Relaxed surfaces of Pd5Pt3SiAs15 (R3)

Miller indices refer to the conventional cell with roughly a = 8.5 Å, c = 20.8 Å. A slab's termination, or an adsorbate's site, needn't be the most stable one. Unless it was free, the lattice is the bulk crystal's, which may come from another functional.

A (01-12) slab (30 As, 10 Pd, 6 Pt and 2 Si atoms), relaxed in HSE06+D4 with the first 24 atoms held:
48
Lattice="8.5014 0 0 0 8.5041 0 0 0 24.714" pbc="T T F"
As 0.853 2.293 5.993
As 6.204 3.37 5.992
As 5.103 6.56 5.959
As 1.959 7.649 5.976
Pd 4.129 4.4 6.735
Pt 4.078 0.101 6.814
Pd 8.379 0.148 6.754
Pd 8.345 4.375 6.754
As 6.238 1.281 7.23
As 2.941 2.248 7.229
As 2.012 5.57 7.233
As 7.175 6.501 7.221
As 1.003 0 8.907
As 0 3.287 8.923
As 5.23 4.267 8.907
Si 4.251 7.516 8.906
Pd 2.12 2.139 9.611
Pd 6.381 2.14 9.61
Pt 2.17 6.4 9.587
Pt 6.33 6.399 9.588
As 4.251 0.949 10.276
As 3.267 4.269 10.301
As 0 5.252 10.312
As 7.506 8.498 10.285
As 1.165 2.105 11.925
As 6.383 3.107 11.896
As 5.387 6.39 11.913
As 2.15 7.346 11.909
Pd 0.031 0.015 12.544
Pt 8.493 4.181 12.521
Pd 4.286 4.285 12.54
Pd 4.229 8.487 12.576
As 6.386 1.079 13.227
As 3.218 2.128 13.246
As 2.134 5.258 13.204
As 7.506 6.35 13.19
As 0.599 0.38 14.936
Si 8.108 3.497 14.87
As 4.965 4.637 14.928
As 3.855 7.867 14.955
Pt 1.68 2.508 15.243
Pt 6.024 2.484 15.232
Pd 1.72 6.825 15.344
Pd 5.931 6.807 15.404
As 8.063 5.781 15.617
As 2.65 4.665 15.705
As 3.829 1.574 15.905
As 6.943 0.403 16.066

A (01-12) slab with H added as an adsorbate (30 As, 1 H, 10 Pd, 6 Pt and 2 Si atoms), relaxed in HSE06+D4 with the first 24 atoms held:
49
Lattice="8.5014 0 0 0 8.5041 0 0 0 24.714" pbc="T T F"
As 0.853 2.293 5.993
As 6.204 3.37 5.992
As 5.103 6.56 5.959
As 1.959 7.649 5.976
Pd 4.129 4.4 6.735
Pt 4.078 0.101 6.814
Pd 8.379 0.148 6.754
Pd 8.345 4.375 6.754
As 6.238 1.281 7.23
As 2.941 2.248 7.229
As 2.012 5.57 7.233
As 7.175 6.501 7.221
As 1.003 0 8.907
As 0 3.287 8.923
As 5.23 4.267 8.907
Si 4.251 7.516 8.906
Pd 2.12 2.139 9.611
Pd 6.381 2.14 9.61
Pt 2.17 6.4 9.587
Pt 6.33 6.399 9.588
As 4.251 0.949 10.276
As 3.267 4.269 10.301
As 0 5.252 10.312
As 7.506 8.498 10.285
As 1.168 2.118 11.935
As 6.402 3.112 11.889
As 5.354 6.368 11.853
As 2.156 7.335 11.903
Pd 4.289 4.249 12.537
Pt 8.493 4.206 12.593
Pd 0.04 8.501 12.561
Pd 4.25 8.477 12.571
As 7.386 6.344 13.134
As 6.411 1.091 13.201
As 2.156 5.28 13.247
As 3.208 2.1 13.253
As 0.785 0.229 14.931
Si 8.31 3.37 14.851
As 5.114 4.449 14.867
As 4.071 7.73 14.929
Pt 6.208 2.313 15.291
Pt 1.892 2.355 15.321
Pd 6.218 6.608 15.293
Pd 1.932 6.648 15.368
As 2.868 4.508 15.875
As 8.321 5.532 15.912
As 4.027 1.39 16.014
As 7.159 0.229 16.078
H 8.131 5.426 17.417

A (01-12) slab with S added as an adsorbate (30 As, 10 Pd, 6 Pt, 1 S and 2 Si atoms), relaxed in HSE06+D4 with the first 24 atoms held:
49
Lattice="8.5014 0 0 0 8.5041 0 0 0 24.714" pbc="T T F"
As 0.853 2.293 5.993
As 6.204 3.37 5.992
As 5.103 6.56 5.959
As 1.959 7.649 5.976
Pd 4.129 4.4 6.735
Pt 4.078 0.101 6.814
Pd 8.379 0.148 6.754
Pd 8.345 4.375 6.754
As 6.238 1.281 7.23
As 2.941 2.248 7.229
As 2.012 5.57 7.233
As 7.175 6.501 7.221
As 1.003 0 8.907
As 0 3.287 8.923
As 5.23 4.267 8.907
Si 4.251 7.516 8.906
Pd 2.12 2.139 9.611
Pd 6.381 2.14 9.61
Pt 2.17 6.4 9.587
Pt 6.33 6.399 9.588
As 4.251 0.949 10.276
As 3.267 4.269 10.301
As 0 5.252 10.312
As 7.506 8.498 10.285
As 2.178 7.368 11.845
As 1.155 2.111 11.912
As 6.398 3.104 11.904
As 5.394 6.351 11.875
Pd 0.05 8.484 12.526
Pd 4.29 4.246 12.604
Pt 8.499 4.197 12.586
Pd 4.292 8.455 12.576
As 2.13 5.348 13.148
As 6.438 1.079 13.208
As 3.204 2.073 13.199
As 7.409 6.352 13.192
Si 8.434 3.21 14.809
As 0.859 0.056 14.862
As 5.269 4.373 14.947
As 4.232 7.638 14.936
Pt 1.999 2.145 15.318
Pt 6.309 2.21 15.344
Pd 2.052 6.475 15.287
Pd 6.338 6.531 15.473
As 2.925 4.309 15.811
As 8.489 5.344 15.945
As 4.14 1.242 16.123
As 7.296 0.158 16.155
S 1.653 5.293 17.54

A (01-12) slab with S added as an adsorbate (30 As, 10 Pd, 6 Pt, 1 S and 2 Si atoms), relaxed in HSE06+D4 with the first 24 atoms held:
49
Lattice="8.5014 0 0 0 8.5041 0 0 0 24.714" pbc="T T F"
As 0.853 2.293 5.993
As 6.204 3.37 5.992
As 5.103 6.56 5.959
As 1.959 7.649 5.976
Pd 4.129 4.4 6.735
Pt 4.078 0.101 6.814
Pd 8.379 0.148 6.754
Pd 8.345 4.375 6.754
As 6.238 1.281 7.23
As 2.941 2.248 7.229
As 2.012 5.57 7.233
As 7.175 6.501 7.221
As 1.003 0 8.907
As 0 3.287 8.923
As 5.23 4.267 8.907
Si 4.251 7.516 8.906
Pd 2.12 2.139 9.611
Pd 6.381 2.14 9.61
Pt 2.17 6.4 9.587
Pt 6.33 6.399 9.588
As 4.251 0.949 10.276
As 3.267 4.269 10.301
As 0 5.252 10.312
As 7.506 8.498 10.285
As 1.16 2.119 11.931
As 6.406 3.123 11.899
As 5.388 6.367 11.863
As 2.156 7.326 11.904
Pd 4.292 4.255 12.548
Pd 0.042 8.491 12.536
Pt 0.001 4.219 12.584
Pd 4.255 8.462 12.566
As 6.417 1.076 13.185
As 3.212 2.099 13.23
As 7.386 6.369 13.212
As 2.154 5.285 13.256
Si 8.308 3.323 14.822
As 0.796 0.186 14.9
As 5.114 4.428 14.901
As 4.12 7.672 14.922
Pt 1.898 2.325 15.3
Pt 6.211 2.289 15.275
Pd 1.957 6.61 15.394
Pd 6.239 6.554 15.406
As 2.889 4.466 15.929
As 8.357 5.451 15.945
As 4.03 1.339 15.973
As 7.181 0.226 16.067
S 7.072 5.704 17.626
